Relaxed structures from a DFT study of Si on C's site near the interface of SiO2 on 4H-SiC(11-20)

They can include metastable forms and reference structures, such as a clean host or a free molecule. Learned potentials proposed many of the starting structures, and made any amorphous part.

A periodic cell (C79H4O57Si107, charge -2), relaxed in r2SCAN:
247
Lattice="10.6618 0 0 0 10.0772 0 0.455 0.5969 26.1351" pbc="T T T"
C 8.111 2.119 0.478
C 6.421 9.526 0.525
Si 2.817 0.165 0.593
Si 8.098 0.209 0.649
C 2.841 2.092 0.57
C 4.557 7.078 0.639
Si 6.341 7.639 0.641
C 1.067 9.526 0.596
Si 1.04 2.671 0.737
Si 6.342 2.731 0.749
C 0.944 4.546 0.732
Si 4.586 5.196 0.701
C 10.046 7.238 0.711
C 6.349 4.601 0.794
Si 9.927 5.364 0.771
Si 1.172 7.677 0.872
Si 10.681 0.259 1.934
Si 5.501 0.136 2.102
Si 9.02 2.751 2.11
C 3.748 9.617 2.122
C 5.499 2.033 2.236
C 0.114 2.111 2.2
Si 3.738 2.685 2.171
C 3.71 4.553 2.216
C 9.023 4.626 2.241
C 7.258 7.12 2.198
Si 3.732 7.717 2.24
Si 9.035 7.782 2.219
C 8.952 9.67 2.162
Si 1.929 5.126 2.256
Si 7.249 5.239 2.297
C 1.996 6.976 2.321
Si 3.068 0.244 3.736
C 2.866 2.114 3.736
C 8.162 2.099 3.713
Si 1.034 9.611 3.711
C 6.365 9.63 3.717
Si 8.134 0.205 3.758
Si 1.028 2.651 3.79
Si 6.375 2.684 3.778
C 1.025 4.547 3.809
C 6.359 4.58 3.803
Si 4.583 5.208 3.78
Si 9.887 5.176 3.803
C 4.601 7.107 3.773
C 9.859 7.059 3.776
Si 1.03 7.463 3.83
Si 6.373 7.753 3.754
Si 5.523 0.174 5.317
C 5.5 2.066 5.323
Si 3.727 2.701 5.307
Si 9.014 2.713 5.312
C 3.716 4.576 5.327
C 9.009 4.585 5.343
Si 7.236 5.223 5.34
C 7.229 7.118 5.315
Si 3.699 7.728 5.318
Si 9.009 7.74 5.323
C 3.763 9.619 5.338
C 8.957 9.629 5.341
C 0.124 2.115 5.369
Si 1.934 5.165 5.364
C 1.933 7.038 5.389
Si 10.691 0.243 5.499
C 2.812 2.072 6.842
Si 2.813 0.178 6.858
Si 8.107 0.173 6.883
C 8.137 2.068 6.862
Si 1.031 2.704 6.896
Si 6.364 2.695 6.874
C 1.033 4.578 6.898
C 6.361 4.584 6.88
Si 4.587 5.217 6.871
Si 9.914 5.215 6.873
C 4.575 7.108 6.859
C 9.899 7.112 6.865
Si 1.018 7.73 6.88
Si 6.35 7.74 6.865
C 1.026 9.621 6.93
C 6.355 9.621 6.882
C 5.47 2.067 8.414
C 10.802 2.067 8.437
Si 3.693 2.691 8.394
Si 9.026 2.695 8.406
C 3.697 4.581 8.409
C 9.033 4.583 8.41
Si 1.921 5.218 8.425
Si 7.254 5.216 8.412
C 1.906 7.112 8.422
C 7.241 7.109 8.4
Si 3.687 7.739 8.394
Si 9.016 7.738 8.406
C 3.683 9.623 8.409
C 9.021 9.626 8.421
Si 5.459 10.247 8.408
Si 10.803 10.253 8.459
C 2.799 2.063 9.931
Si 4.59 5.21 9.944
Si 9.92 5.217 9.941
C 4.58 7.104 9.922
C 9.914 7.112 9.944
Si 6.356 7.739 9.929
Si 2.797 10.245 9.949
C 8.13 2.072 9.952
Si 1.024 2.697 9.977
Si 6.353 2.694 9.956
C 1.035 4.583 9.97
C 6.37 4.582 9.953
Si 1.028 7.738 9.958
C 1.02 9.625 9.99
C 6.346 9.626 9.957
Si 8.127 10.255 9.954
Si 3.698 7.723 11.447
C 5.454 2.073 11.51
C 10.782 2.085 11.545
Si 3.679 2.686 11.458
Si 9.011 2.697 11.489
C 3.703 4.569 11.485
C 9.04 4.586 11.483
Si 1.935 5.217 11.502
Si 7.26 5.216 11.48
C 1.922 7.108 11.489
C 7.272 7.112 11.462
Si 9.043 7.747 11.482
C 3.681 9.611 11.498
C 9.009 9.63 11.496
Si 5.447 10.26 11.496
Si 10.785 10.263 11.512
C 2.742 2.042 12.947
C 4.647 7.046 12.924
C 8.088 2.051 13.026
C 6.382 4.576 13.046
Si 4.6 5.17 13.021
Si 9.954 5.237 12.992
C 9.947 7.12 13.031
Si 1.067 7.753 13.031
Si 6.387 7.75 12.97
C 6.315 9.634 13.032
Si 2.772 10.242 13.03
Si 8.088 10.229 13.026
Si 1.023 2.733 13.093
Si 6.334 2.693 13.066
C 1.086 4.628 13.081
C 1.002 9.627 13.056
Si 3.853 7.69 14.416
Si 3.571 2.603 14.465
Si 8.976 2.74 14.464
C 9.041 4.62 14.509
Si 7.288 5.305 14.518
C 7.26 7.163 14.525
C 3.721 9.532 14.523
C 8.992 9.567 14.517
C 5.357 2.044 14.595
C 10.721 2.043 14.623
C 3.729 4.508 14.613
Si 1.995 5.333 14.617
C 2.071 7.215 14.556
Si 9.018 7.711 14.55
Si 5.45 10.23 14.606
Si 10.703 10.224 14.551
H 8.506 9.939 15.426
H 2.872 2.106 15.667
O 4.752 7.258 15.756
O 5.468 2.703 15.922
O 6.439 5.013 15.891
O 0.966 5.064 15.857
Si 10.019 5.322 15.937
O 9.698 6.931 15.886
O 0.568 9.48 15.915
O 3.073 9.465 15.868
O 6.189 9.467 15.879
O 0.336 2.432 16.042
O 8.444 2.356 15.993
Si 4.988 4.295 16.001
Si 6.287 7.82 15.979
Si 1.784 8.41 15.978
Si 9.675 2.818 16.966
O 9.607 4.437 17.254
O 4.342 4.641 17.437
O 6.927 7.477 17.442
O 1.649 7.585 17.358
O 9.645 2.067 18.366
Si 1.729 7.784 18.947
Si 7.156 8.129 18.911
Si 4.55 4.274 18.981
O 8.602 8.879 18.966
O 3.312 8.017 19.219
O 5.854 9.072 19.153
O 4.011 2.796 19.264
O 6.122 4.313 19.339
O 0.637 8.921 19.35
O 3.678 10.417 19.613
O 1.393 6.467 19.838
Si 9.294 2.1 19.935
O 3.741 5.294 19.915
Si 4.4 9.02 19.853
Si 9.835 9.199 19.992
O 7.184 7.085 20.137
Si 3.291 1.744 20.225
O 1.702 2.012 20.221
O 7.742 2.43 20.193
O 9.686 0.647 20.479
Si 6.86 3.697 20.644
O 10.151 3.197 20.748
Si 2.457 5.699 20.799
Si 0.982 2.975 21.304
O 7.736 4.866 21.311
O 1.725 4.403 21.403
O 9.73 8.357 21.356
O 4.588 8.646 21.412
Si 7.156 6.346 21.575
O 5.758 3.294 21.729
O 3.708 1.786 21.781
O 3.004 6.617 22.019
O 5.634 6.341 22.133
Si 4.401 7.364 22.385
Si 4.996 2.217 22.643
O 8.079 7.008 22.715
O 1.024 2.283 22.772
Si 8.984 8.341 22.787
O 5.939 0.948 22.881
O 8.024 9.604 23.048
Si 7.215 0.682 23.847
O 8.093 2.051 23.87
O 4.419 7.88 23.901
O 10.114 8.233 23.933
O 4.545 2.877 24.027
O 10.063 3.776 24.017
Si 0.879 3.132 24.145
O 2.253 4.012 24.301
O 7.612 4.577 24.403
Si 8.659 3.314 24.724
Si 3.66 3.665 25.116
O 1.037 9.891 25.339
O 6.48 10.454 25.273
O 7.454 7.418 25.439
Si 3.968 8.348 25.378
Si 10.326 8.974 25.351
O 3.882 9.987 25.443
O 4.339 5.098 25.5
Si 7.779 5.8 25.494
O 9.205 10.143 25.468
O 0.787 2.453 25.608
H 6.023 2.898 25.718
O 9.392 5.65 25.659
O 2.485 7.727 25.693
H 1.93 5.57 26.015

A periodic cell (C79H4O57Si107, charge -2), relaxed in r2SCAN:
247
Lattice="10.6618 0 0 0 10.0772 0 0.455 0.5969 26.1351" pbc="T T T"
C 8.087 2.174 0.493
Si 8.335 0.221 0.584
C 2.864 2.124 0.62
C 6.574 9.543 0.579
C 0.944 4.562 0.745
Si 4.604 5.239 0.711
C 4.62 7.123 0.653
Si 6.41 7.661 0.668
Si 1.077 7.914 0.662
Si 2.826 0.198 0.796
Si 1.066 2.707 0.762
Si 6.342 2.757 0.76
C 6.349 4.624 0.818
Si 9.931 5.382 0.817
C 9.981 7.227 0.758
Si 10.36 0.437 1.423
C 1.24 9.624 1.477
Si 5.625 0.162 2.143
Si 9 2.777 2.122
C 0.087 2.127 2.204
Si 3.767 2.71 2.192
C 3.727 4.58 2.231
Si 1.943 5.191 2.233
C 1.989 7.016 2.249
Si 3.726 7.728 2.233
C 3.902 9.638 2.203
C 5.526 2.057 2.266
C 9.016 4.636 2.286
Si 7.252 5.25 2.317
C 7.269 7.115 2.251
Si 9.049 7.778 2.274
C 8.972 9.599 2.354
Si 1.064 9.637 3.371
C 2.875 2.115 3.748
C 8.163 2.097 3.745
Si 3.101 0.228 3.759
Si 8.158 0.188 3.8
Si 1.031 2.651 3.765
Si 6.391 2.694 3.792
C 1.046 4.549 3.801
C 6.364 4.585 3.831
Si 4.596 5.222 3.78
Si 9.914 5.181 3.816
C 9.911 7.042 3.814
C 4.623 7.115 3.785
Si 1.075 7.494 3.771
Si 6.394 7.757 3.774
C 6.4 9.635 3.783
Si 5.533 0.177 5.325
Si 10.738 0.24 5.313
C 5.5 2.071 5.341
Si 3.728 2.71 5.298
Si 9.026 2.71 5.305
C 3.722 4.585 5.335
Si 1.941 5.178 5.336
Si 7.259 5.226 5.341
C 7.27 7.119 5.333
Si 3.721 7.732 5.307
Si 9.05 7.742 5.318
C 0.134 2.115 5.352
C 9.025 4.581 5.362
C 1.959 7.058 5.369
C 3.785 9.622 5.365
C 9.005 9.635 5.379
Si 2.826 0.183 6.833
C 2.817 2.078 6.844
Si 1.048 7.734 6.845
C 1.047 9.629 6.831
Si 8.146 0.178 6.887
C 8.145 2.073 6.87
Si 1.035 2.704 6.867
Si 6.374 2.7 6.868
C 1.042 4.581 6.889
C 6.374 4.588 6.888
Si 4.601 5.222 6.86
Si 9.93 5.218 6.866
C 4.609 7.112 6.862
C 9.935 7.113 6.875
Si 6.383 7.74 6.855
C 6.387 9.624 6.889
C 0.147 2.07 8.422
C 5.475 2.074 8.416
Si 3.697 2.696 8.379
Si 9.033 2.697 8.395
C 3.707 4.585 8.406
C 9.042 4.586 8.414
Si 1.933 5.222 8.404
Si 7.267 5.218 8.405
C 1.935 7.119 8.407
C 7.273 7.111 8.404
Si 3.712 7.738 8.377
Si 9.049 7.738 8.397
C 3.699 9.626 8.4
C 9.043 9.625 8.424
Si 0.156 10.253 8.385
Si 5.477 10.255 8.395
C 2.804 2.067 9.921
C 8.136 2.073 9.948
Si 6.36 2.695 9.948
Si 4.6 5.213 9.932
Si 9.934 5.217 9.933
C 4.607 7.107 9.915
C 9.941 7.111 9.944
Si 1.05 7.738 9.933
Si 6.383 7.737 9.922
C 1.032 9.629 9.946
C 6.363 9.626 9.946
Si 2.808 10.251 9.925
Si 8.143 10.254 9.938
Si 1.03 2.697 9.955
C 1.046 4.586 9.958
C 6.376 4.584 9.954
Si 3.682 2.687 11.444
Si 3.718 7.721 11.434
C 5.458 2.074 11.503
C 10.786 2.088 11.529
Si 9.016 2.699 11.476
C 3.71 4.57 11.477
C 9.048 4.586 11.476
Si 1.943 5.217 11.485
Si 7.271 5.214 11.475
C 1.943 7.111 11.474
C 7.295 7.111 11.459
Si 9.065 7.742 11.471
C 3.692 9.611 11.475
C 9.021 9.629 11.483
Si 5.458 10.258 11.47
Si 10.796 10.265 11.481
C 2.747 2.042 12.931
C 4.661 7.042 12.911
C 8.096 2.054 13.018
C 6.389 4.577 13.037
Si 4.609 5.165 13.014
Si 9.96 5.237 12.985
C 9.964 7.119 13.025
Si 1.083 7.75 13.017
Si 6.396 7.745 12.96
C 1.01 9.626 13.025
C 6.317 9.636 13.009
Si 2.776 10.239 13.001
Si 8.096 10.233 13.007
Si 1.029 2.731 13.073
Si 6.341 2.694 13.054
C 1.091 4.628 13.065
Si 3.861 7.686 14.4
Si 3.576 2.601 14.451
Si 8.984 2.737 14.461
C 9.044 4.616 14.5
Si 7.291 5.303 14.513
C 2.082 7.212 14.54
C 7.27 7.163 14.51
Si 9.029 7.707 14.545
C 3.728 9.528 14.494
C 8.997 9.563 14.492
Si 10.708 10.223 14.523
C 5.364 2.046 14.585
C 10.729 2.043 14.603
C 3.732 4.504 14.602
Si 1.999 5.331 14.608
Si 5.456 10.226 14.592
H 8.511 9.939 15.4
H 2.879 2.09 15.648
O 4.755 7.262 15.738
O 0.969 5.061 15.841
O 3.069 9.477 15.825
O 5.471 2.698 15.903
O 6.434 5.01 15.878
Si 10.023 5.316 15.934
O 9.704 6.926 15.876
O 0.573 9.476 15.879
O 6.201 9.466 15.851
O 8.462 2.344 15.987
O 0.35 2.431 16.015
Si 4.984 4.291 16.009
Si 6.291 7.816 15.967
Si 1.79 8.408 15.966
Si 9.696 2.802 16.967
O 9.616 4.424 17.241
O 1.642 7.59 17.339
O 4.324 4.622 17.432
O 6.921 7.456 17.412
O 9.697 2.053 18.361
Si 1.68 7.786 18.941
Si 7.1 8.097 18.9
Si 4.505 4.291 19.001
O 8.539 8.85 18.962
O 5.801 9.046 19.096
O 3.245 8.066 19.22
O 3.899 2.853 19.315
O 6.079 4.267 19.328
O 0.56 8.895 19.317
O 3.718 10.46 19.59
O 1.359 6.455 19.808
Si 4.37 9.033 19.847
Si 9.303 2.079 19.931
O 3.734 5.374 19.895
Si 9.769 9.161 19.996
O 7.749 2.429 20.122
O 7.064 7.021 20.085
Si 3.277 1.737 20.278
O 1.679 1.946 20.276
O 9.647 0.615 20.467
Si 6.834 3.65 20.628
O 10.147 3.173 20.759
Si 2.434 5.723 20.794
Si 0.981 2.964 21.323
O 7.661 4.848 21.299
O 9.648 8.294 21.333
O 1.742 4.389 21.358
O 4.572 8.651 21.396
Si 7.017 6.307 21.541
O 5.758 3.192 21.706
O 3.716 1.728 21.824
O 2.923 6.675 22.013
O 5.495 6.294 22.099
Si 4.337 7.395 22.403
Si 5.006 2.168 22.696
O 7.882 7.021 22.667
O 1.047 2.309 22.795
Si 8.868 8.285 22.759
O 5.938 0.918 23.006
O 7.989 9.612 22.981
Si 7.265 0.646 23.936
O 8.097 2.053 23.915
O 4.41 7.967 23.9
O 9.928 7.986 23.912
O 4.549 2.909 24.034
O 10.086 3.769 24.061
Si 0.915 3.159 24.169
O 2.28 4.056 24.312
O 7.626 4.592 24.417
Si 8.669 3.325 24.765
Si 3.679 3.688 25.143
Si 10.203 8.807 25.287
O 1.015 9.396 25.303
O 9.086 10.012 25.283
Si 3.979 8.379 25.42
O 6.491 10.441 25.366
O 4.359 5.122 25.521
Si 7.798 5.801 25.523
O 7.49 7.42 25.466
O 0.903 2.44 25.608
O 3.756 10.008 25.597
O 9.4 5.618 25.711
H 5.985 2.915 25.758
O 2.582 7.658 25.768
H 1.911 5.616 26.032

A periodic cell (C79H4O57Si107, charge +4), relaxed in HSE06:
247
Lattice="10.6618 0 0 0 10.0772 0 0.455 0.5969 26.1351" pbc="T T T"
C 2.892 2.068 0.594
C 8.19 2.124 0.562
C 4.594 7.088 0.648
C 6.58 9.505 0.575
Si 2.914 0.16 0.694
Si 4.626 5.191 0.722
C 10.093 7.203 0.699
Si 6.396 7.612 0.672
Si 8.243 0.246 0.807
Si 1.145 2.644 0.823
Si 6.394 2.734 0.781
C 0.979 4.507 0.771
C 6.386 4.6 0.837
Si 9.963 5.317 0.823
Si 1.189 7.739 0.89
C 1.166 9.616 0.974
Si 5.582 0.153 2.186
Si 3.769 2.687 2.195
Si 9.061 2.742 2.187
C 3.732 4.568 2.248
C 7.316 7.118 2.236
Si 9.078 7.774 2.231
C 3.789 9.608 2.216
C 5.524 2.038 2.261
C 0.183 2.059 2.274
C 9.078 4.627 2.305
Si 1.964 5.155 2.294
Si 7.289 5.231 2.334
Si 3.794 7.701 2.256
C 9.113 9.659 2.326
Si 0.226 0.19 2.44
C 2.016 7.069 2.358
C 2.845 2.071 3.743
C 8.181 2.095 3.741
Si 3.02 0.233 3.758
Si 8.17 0.208 3.821
Si 1.071 2.708 3.826
Si 6.395 2.697 3.808
C 1.068 4.584 3.83
C 6.394 4.582 3.827
Si 4.628 5.206 3.809
Si 9.944 5.198 3.847
C 4.656 7.104 3.781
C 9.952 7.135 3.782
Si 6.431 7.734 3.795
C 6.418 9.621 3.754
Si 1.078 7.487 3.859
Si 5.521 0.188 5.316
C 0.167 2.083 5.33
C 5.504 2.072 5.323
Si 3.737 2.704 5.342
Si 9.033 2.718 5.328
C 3.73 4.587 5.327
C 7.295 7.115 5.323
Si 3.76 7.723 5.331
C 3.708 9.615 5.302
C 9.052 9.627 5.329
C 9.057 4.597 5.353
Si 1.964 5.191 5.385
Si 7.274 5.219 5.372
C 1.971 7.121 5.374
Si 9.056 7.734 5.362
Si 10.735 0.252 5.495
C 2.83 2.078 6.841
C 8.158 2.081 6.848
C 4.62 7.114 6.849
C 1.069 9.62 6.842
C 6.377 9.625 6.842
Si 2.839 0.195 6.876
Si 8.141 0.196 6.903
Si 1.065 2.712 6.914
Si 6.38 2.705 6.892
C 1.056 4.593 6.884
C 6.387 4.59 6.879
Si 4.618 5.219 6.894
Si 9.941 5.221 6.907
C 9.95 7.117 6.865
Si 1.053 7.729 6.915
Si 6.394 7.735 6.877
Si 10.803 0.198 8.442
C 0.153 2.082 8.41
C 5.487 2.077 8.4
Si 3.715 2.705 8.413
Si 9.039 2.711 8.422
C 3.719 4.59 8.4
C 9.049 4.593 8.407
Si 1.95 5.223 8.446
Si 7.274 5.223 8.433
C 1.95 7.118 8.408
C 7.28 7.117 8.39
Si 3.725 7.739 8.405
Si 9.049 7.74 8.426
C 3.712 9.627 8.38
C 9.04 9.632 8.395
Si 5.485 10.264 8.413
C 2.809 2.073 9.907
C 8.141 2.08 9.929
C 6.383 4.591 9.945
C 4.616 7.113 9.904
C 9.947 7.119 9.931
Si 6.388 7.743 9.942
C 1.04 9.634 9.933
C 6.368 9.631 9.924
Si 2.815 10.261 9.943
Si 1.04 2.708 9.984
Si 6.367 2.705 9.968
C 1.052 4.592 9.953
Si 4.611 5.221 9.959
Si 9.941 5.225 9.958
Si 1.053 7.742 9.961
Si 8.139 10.265 9.954
C 7.3 7.119 11.446
Si 3.721 7.729 11.446
C 5.462 2.082 11.485
C 10.789 2.096 11.513
Si 3.688 2.698 11.457
Si 9.02 2.709 11.486
C 3.713 4.578 11.468
C 9.051 4.594 11.466
Si 1.95 5.227 11.506
Si 7.276 5.224 11.493
C 1.948 7.119 11.466
Si 9.067 7.75 11.485
C 3.695 9.618 11.457
C 9.025 9.636 11.461
Si 5.457 10.27 11.475
Si 10.795 10.277 11.496
C 2.747 2.052 12.913
C 4.664 7.051 12.896
C 8.097 2.062 12.995
C 6.391 4.586 13.027
Si 4.611 5.175 13.025
Si 9.963 5.248 12.994
C 9.967 7.129 13.011
Si 1.083 7.76 13.026
Si 6.395 7.756 12.963
C 1.011 9.636 13.008
C 6.316 9.646 12.989
Si 8.093 10.243 13.004
Si 2.775 10.252 13.001
Si 1.032 2.742 13.079
Si 6.344 2.705 13.056
C 1.092 4.638 13.058
Si 3.578 2.612 14.446
Si 8.988 2.749 14.447
Si 3.858 7.703 14.391
C 9.043 4.626 14.489
Si 7.291 5.316 14.517
C 2.081 7.225 14.53
C 7.269 7.174 14.497
Si 9.028 7.716 14.544
C 3.72 9.544 14.486
C 8.995 9.572 14.472
Si 10.701 10.239 14.515
C 5.366 2.063 14.573
C 10.733 2.056 14.592
C 3.729 4.516 14.592
Si 2.001 5.346 14.614
Si 5.448 10.245 14.583
H 8.503 9.954 15.375
H 2.873 2.092 15.633
O 4.751 7.276 15.715
O 0.968 5.077 15.833
O 3.067 9.496 15.791
O 6.203 9.482 15.821
O 5.471 2.71 15.868
O 6.424 5.028 15.869
Si 10.024 5.326 15.932
O 9.7 6.933 15.861
Si 6.279 7.838 15.943
O 0.569 9.489 15.857
O 8.463 2.347 15.959
O 0.347 2.45 15.975
Si 4.984 4.297 15.999
Si 1.789 8.434 15.954
Si 9.697 2.81 16.932
O 9.616 4.423 17.228
O 1.642 7.64 17.34
O 4.317 4.6 17.431
O 6.887 7.5 17.401
O 9.691 2.038 18.32
Si 1.631 7.759 18.936
Si 7.03 8.147 18.87
Si 4.483 4.234 18.981
O 8.474 8.879 18.997
O 5.718 9.079 19.104
O 4.148 2.686 19.242
O 3.207 7.93 19.302
O 6.024 4.412 19.413
O 0.521 8.869 19.362
O 3.488 10.35 19.632
O 1.255 6.418 19.779
Si 4.287 8.99 19.84
Si 9.254 2.082 19.859
O 3.532 5.117 19.926
Si 9.727 9.186 19.978
O 7.714 2.482 20.068
O 6.987 7.065 20.058
Si 3.298 1.732 20.187
O 1.749 2.174 20.16
O 9.603 0.639 20.464
Si 6.844 3.713 20.607
O 10.085 3.168 20.725
Si 2.307 5.705 20.778
Si 0.929 3.037 21.217
O 7.661 4.906 21.327
O 9.586 8.365 21.38
O 4.54 8.653 21.415
O 1.537 4.491 21.543
Si 6.915 6.327 21.467
O 3.724 1.749 21.763
O 5.85 3.207 21.767
O 5.399 6.231 22.041
O 2.84 6.67 21.982
Si 4.267 7.351 22.32
Si 5.005 2.173 22.609
O 7.652 7.143 22.65
O 1.013 2.294 22.707
Si 8.765 8.263 22.728
O 5.935 0.912 23
O 8.154 9.633 23.329
Si 7.22 0.713 23.916
O 9.754 7.752 23.939
O 4.351 7.853 23.884
O 8.172 2.027 23.997
O 4.541 2.835 24.024
Si 0.942 3.203 23.993
O 10.142 3.792 24.186
O 2.26 4.01 24.422
O 7.656 4.566 24.458
O 0.883 9.511 24.535
Si 8.696 3.327 24.778
Si 3.73 3.646 25.111
Si 10.302 8.568 25.149
O 0.925 2.216 25.45
Si 3.992 8.342 25.35
O 6.586 10.507 25.416
Si 7.811 5.791 25.528
O 7.512 7.41 25.501
O 3.876 9.989 25.523
Si 0.724 0.598 25.632
O 4.377 5.069 25.551
H 6.099 2.892 25.734
O 9.411 5.616 25.747
O 9.718 10.26 25.709
O 2.495 7.787 25.75
H 1.955 5.51 26.037

A periodic cell (C79H4O57Si107, charge +3, net moment 1 μB), relaxed in HSE06:
247
Lattice="10.6618 0 0 0 10.0772 0 0.455 0.5969 26.1351" pbc="T T T"
C 2.878 2.056 0.612
C 8.178 2.127 0.572
C 4.599 7.073 0.645
C 6.572 9.499 0.569
Si 2.893 0.148 0.739
Si 4.623 5.176 0.733
C 10.093 7.204 0.716
Si 6.4 7.607 0.676
Si 8.221 0.245 0.815
Si 6.383 2.731 0.797
C 0.98 4.508 0.777
C 6.387 4.595 0.847
Si 9.966 5.321 0.835
Si 1.136 2.652 0.852
Si 1.19 7.739 0.93
C 1.141 9.622 1.074
Si 5.574 0.141 2.192
Si 3.755 2.656 2.22
Si 9.053 2.757 2.198
C 7.319 7.117 2.243
Si 9.084 7.785 2.25
C 3.811 9.584 2.215
C 5.518 2.027 2.27
C 0.158 2.082 2.281
C 3.733 4.542 2.258
C 9.079 4.642 2.317
Si 1.97 5.153 2.307
Si 7.291 5.233 2.345
Si 3.801 7.684 2.255
C 9.066 9.665 2.324
C 2.039 7.04 2.359
Si 0.157 0.223 2.558
C 2.816 2.007 3.749
C 8.173 2.096 3.747
Si 2.971 0.113 3.773
Si 8.145 0.204 3.829
Si 1.061 2.709 3.834
Si 6.391 2.691 3.815
C 1.078 4.581 3.833
C 6.395 4.576 3.833
Si 4.628 5.192 3.814
C 4.662 7.09 3.786
C 10.006 7.175 3.786
Si 6.429 7.731 3.799
C 6.404 9.615 3.76
Si 9.971 5.232 3.85
Si 1.169 7.627 3.861
Si 5.518 0.177 5.323
Si 10.74 0.253 5.336
C 0.154 2.109 5.338
C 5.499 2.062 5.326
Si 3.724 2.673 5.331
Si 9.036 2.729 5.328
C 3.731 4.563 5.327
C 9.062 4.611 5.348
C 7.306 7.114 5.321
Si 3.77 7.711 5.344
C 3.742 9.598 5.326
C 9.026 9.635 5.335
Si 1.97 5.192 5.381
Si 7.281 5.221 5.369
C 1.995 7.095 5.385
Si 9.07 7.748 5.351
C 2.823 2.068 6.842
C 8.155 2.083 6.847
C 1.053 9.629 6.78
C 6.383 9.622 6.85
Si 2.83 0.181 6.858
Si 8.146 0.193 6.891
Si 1.056 2.708 6.902
Si 6.379 2.7 6.885
C 1.059 4.59 6.884
C 6.392 4.584 6.878
Si 4.621 5.205 6.887
Si 9.948 5.226 6.898
C 4.636 7.098 6.856
C 9.957 7.12 6.861
Si 1.062 7.737 6.891
Si 6.404 7.734 6.874
Si 0.147 0.192 8.393
C 0.152 2.078 8.405
C 5.484 2.074 8.398
Si 3.71 2.698 8.401
Si 9.039 2.708 8.411
C 3.719 4.585 8.398
C 9.053 4.592 8.402
Si 1.949 5.224 8.432
Si 7.278 5.22 8.425
C 1.951 7.121 8.401
C 7.288 7.114 8.389
Si 3.728 7.734 8.396
Si 9.056 7.742 8.413
C 3.707 9.622 8.376
C 9.043 9.631 8.388
Si 5.482 10.259 8.402
C 2.808 2.069 9.904
C 8.141 2.079 9.924
C 1.054 4.59 9.947
C 6.384 4.588 9.941
Si 4.611 5.217 9.948
Si 9.943 5.224 9.947
C 4.618 7.109 9.902
C 9.95 7.117 9.926
Si 1.056 7.743 9.946
Si 6.391 7.74 9.931
C 1.037 9.634 9.91
C 6.368 9.629 9.919
Si 2.813 10.256 9.929
Si 8.143 10.263 9.938
Si 1.038 2.704 9.97
Si 6.367 2.701 9.957
Si 3.687 2.695 11.446
C 7.301 7.117 11.442
Si 3.722 7.727 11.436
C 5.461 2.08 11.48
C 10.789 2.095 11.507
Si 9.02 2.706 11.474
C 3.714 4.576 11.463
C 9.053 4.593 11.46
Si 1.95 5.225 11.493
Si 7.277 5.222 11.483
C 1.949 7.118 11.458
Si 9.069 7.749 11.473
C 3.695 9.617 11.451
C 9.025 9.635 11.453
Si 5.457 10.267 11.463
Si 10.796 10.275 11.473
C 2.746 2.05 12.908
C 4.665 7.05 12.891
C 8.097 2.061 12.988
Si 6.343 2.703 13.045
C 6.391 4.585 13.022
Si 4.612 5.174 13.015
Si 9.964 5.247 12.982
C 9.968 7.128 13.004
Si 1.084 7.759 13.013
Si 6.397 7.755 12.954
C 1.011 9.635 12.994
C 6.317 9.645 12.982
Si 2.775 10.25 12.989
Si 8.094 10.242 12.991
Si 1.031 2.74 13.068
C 1.093 4.637 13.051
Si 3.578 2.611 14.436
Si 8.987 2.748 14.437
Si 3.86 7.701 14.383
C 9.043 4.626 14.481
Si 7.291 5.315 14.508
C 2.082 7.225 14.523
C 7.27 7.174 14.493
Si 9.03 7.715 14.533
C 3.721 9.543 14.478
C 8.996 9.571 14.463
Si 10.702 10.238 14.499
C 5.366 2.062 14.565
C 10.732 2.055 14.585
C 3.73 4.515 14.585
Si 2.002 5.345 14.603
Si 5.449 10.244 14.572
H 8.505 9.954 15.365
H 2.877 2.095 15.627
O 4.752 7.278 15.712
O 0.969 5.077 15.825
O 0.57 9.49 15.845
O 3.068 9.496 15.785
O 6.202 9.483 15.816
O 5.474 2.71 15.861
O 6.426 5.028 15.863
Si 10.025 5.326 15.92
O 9.701 6.933 15.854
Si 6.28 7.839 15.938
Si 1.789 8.435 15.943
O 8.462 2.35 15.952
O 0.344 2.446 15.972
Si 4.986 4.296 15.989
Si 9.694 2.813 16.924
O 9.618 4.427 17.219
O 1.641 7.648 17.334
O 4.323 4.601 17.424
O 6.884 7.506 17.401
O 9.68 2.051 18.319
Si 1.63 7.769 18.93
Si 7.029 8.147 18.872
Si 4.484 4.243 18.975
O 8.473 8.88 19.003
O 5.719 9.081 19.109
O 4.124 2.704 19.245
O 3.204 7.948 19.297
O 6.027 4.404 19.407
O 0.517 8.876 19.357
O 3.499 10.364 19.63
O 1.259 6.428 19.772
Si 4.287 8.999 19.845
Si 9.254 2.093 19.861
O 3.547 5.149 19.912
Si 9.726 9.193 19.982
O 7.712 2.486 20.081
O 6.984 7.065 20.06
Si 3.29 1.741 20.194
O 1.736 2.164 20.168
O 9.604 0.648 20.458
Si 6.836 3.716 20.616
O 10.086 3.18 20.724
Si 2.314 5.715 20.77
Si 0.928 3.041 21.227
O 7.651 4.91 21.331
O 9.593 8.379 21.385
O 4.534 8.662 21.418
O 1.553 4.493 21.52
Si 6.918 6.337 21.478
O 3.715 1.758 21.767
O 5.832 3.217 21.767
O 2.842 6.679 21.976
O 5.403 6.253 22.055
Si 4.263 7.365 22.336
Si 4.995 2.18 22.621
O 7.674 7.146 22.649
O 1.008 2.302 22.712
Si 8.776 8.279 22.74
O 5.928 0.916 22.989
O 8.139 9.643 23.316
Si 7.202 0.712 23.924
O 9.772 7.787 23.946
O 4.328 7.87 23.893
O 8.15 2.027 24.011
O 4.534 2.831 24.034
Si 0.933 3.177 24.025
O 10.133 3.769 24.198
O 2.256 3.99 24.428
O 7.658 4.567 24.466
O 0.904 9.527 24.598
Si 8.686 3.32 24.803
Si 3.72 3.629 25.136
Si 10.313 8.578 25.18
Si 3.976 8.344 25.373
O 6.554 10.485 25.407
O 0.92 2.205 25.473
Si 7.816 5.786 25.544
O 7.52 7.405 25.503
O 3.835 9.989 25.547
O 4.374 5.054 25.559
Si 0.72 0.596 25.714
H 6.091 2.892 25.746
O 9.711 10.262 25.725
O 9.418 5.615 25.751
O 2.482 7.791 25.769
H 1.959 5.514 26.047
